Crystal record: SrPd2Bi (Pna21)

The starting structure is a guess, made by putting other elements into another crystal's structure, and relaxing or resizing it with learned potentials.

How was it computed?
r2SCAN: meta-GGA DFT (VASP), gave the structure
PBEsol: plane-wave DFT (GPAW), relaxed for itself
PET-OMAD-S: machine-learned potential, relaxed for itself

Computing times, on virtual CPUs of a shared Intel Xeon server
Method | k-points | One run
r2SCAN (VASP) | 4×5×4 | not given
r2SCAN (GPAW) | 4×5×4 | 30 min on 8 CPUs
PBEsol (GPAW) | 4×5×4 | 4 min on 8 CPUs
MS1 (VASP) | 4×5×4 | not given
PET-OMAD-S | n/a | under 1 s on 1 CPU
One run is the wall time to compute the 16-atom cell from scratch, at fixed geometry with those k-points, plus any analysis of its bands, orbitals and charges, which differs between methods.

The density of states is a broadened average over interpolated bands, and can be 20% or more from the value at the Fermi level itself.

Where are the atoms?
The crystal is orthorhombic (Pna21). Its primitive cell in POSCAR format:
SrPd2Bi
1.0
7.8589 0 0
0 6.5186 0
0 0 7.3836
Sr Pd Bi
4 8 4
Direct
0.9885 0.1485 0.019
0.0115 0.8515 0.519
0.5115 0.6485 0.519
0.4885 0.3515 0.019
0.1407 0.645 0.1554
0.8593 0.355 0.6554
0.3593 0.145 0.6554
0.6407 0.855 0.1554
0.18 0.5152 0.7759
0.82 0.4848 0.2759
0.32 0.0152 0.2759
0.68 0.9848 0.7759
0.1452 0.3511 0.4263
0.8548 0.6489 0.9263
0.3548 0.8511 0.9263
0.6452 0.1489 0.4263

What is known of its stability?
At 0 K, PET-OMAD-S finds no imaginary vibration in a supercell of 32 atoms.

What does the calculation predict?
Property | Method and value
Formation energy (eV/atom) | r2SCAN gives −0.681, PBEsol gives −0.635, PET-OMAD-S gives −0.629
Volume per atom (Å³) | r2SCAN gives 23.64, PBEsol gives 22.90, PET-OMAD-S gives 22.95
Bulk modulus (GPa) | PET-OMAD-S gives 74
Density of states within 0.4 eV of E_F (states/eV per atom) | r2SCAN gives 0.31, PBEsol gives 0.33

It has no band gap in r2SCAN.